Crystal record: Rb3SeO4H (P-43m)

Rb3SeO4H was derived from Cs3SO4F (P-43m; itself a constructed crystal) by replacing F by H, then replacing S by Se, then replacing Cs by Rb.

Method
Our DFT code relaxed the cell in r2SCAN, with our DFT code's soft PAW datasets, plane waves to 500 eV, Gaussian smearing of 0.02 eV. That geometry also served for the hybrid HSE06 (VASP). A copy was also relaxed with PBEsol (our DFT code).

Computing times, on virtual CPUs of a shared AMD EPYC server
Method | k-points | One run
r2SCAN (our DFT code) | 4×4×4 | 20 s on 1 CPU
PBEsol (our DFT code) | 4×4×4 | 12 s on 1 CPU
r2SCAN+D4 (our DFT code) | 4×4×4 | 36 s on 1 CPU
revM06 (VASP) | 3×3×3 | not given
HSE06 (VASP) | 3×3×3 | not given
HSE06+BSE (VASP) | 7×7×7 | not given
One run is the wall time to compute the 9-atom cell from scratch, at fixed geometry with those k-points, plus any analysis of its bands, orbitals and charges, which differs between methods. The time of a method with +BSE in its name includes its semilocal bands and screening, but not the run whose gap it borrows.

Structure
The crystal is cubic (P-43m). Its primitive cell in extended XYZ format, in Å:
9
Lattice="5.8251 0 0 0 5.8251 0 0 0 5.8251" pbc="T T T"
O 0.954 0.954 0.954
O 0.954 4.871 4.871
O 4.871 4.871 0.954
O 4.871 0.954 4.871
H 2.913 2.913 2.913
Se 0 0 0
Rb 0 2.913 2.913
Rb 2.913 0 2.913
Rb 2.913 2.913 0

Properties
Property | Method and value
Band gap (eV) | r2SCAN gives 2.76, HSE06 gives 3.57, PBEsol gives 2.17
Formation energy (eV/atom) | r2SCAN gives −1.241, PBEsol gives −1.175
Volume per atom (Å³) | r2SCAN gives 21.96, PBEsol gives 21.64
Mean static permittivity | r2SCAN gives 5.7, PBEsol gives 6.3
Bulk modulus (GPa) | PBEsol gives 23

In r2SCAN the gap is indirect; the valence edge is mainly H s. revM06 typically makes a semiconductor's gap 1.3 eV too wide. The hybrid revM06 in the program VASP disagrees on the band gap, giving 4.91 eV. Excitons were added by the Bethe-Salpeter equation (HSE06+BSE, in VASP), on r2SCAN bands moved rigidly to the gap of HSE06. In tests, such excitons' binding energies lay 10 to 90% above those of published calculations. The ions are held still. In a polar crystal their screening weakens the real binding, at times severalfold if it is well under 1 eV. The equation's k-mesh and limited bands can put its refractive index 5% off, or 10% near the absorption edge. HSE06's gap is often 1 to 3 eV too narrow in a wide-gap crystal, and about 1 eV in a thin film, which puts the excitons too low by as much, and an index up to 15% too high. In HSE06+BSE, the lowest direct exciton's binding energy is 1.38 eV, the lowest bright exciton's energy is 3.42 eV and the mean refractive index at 589 nm is 1.72. The binding energy counts from the smallest direct gap, and that exciton is dark or weak.

Stability
At 0 K, r2SCAN finds no imaginary vibration at the zone centre, though the machine-learned potential MACE-MPA-0 finds a vibration that is very soft or unstable.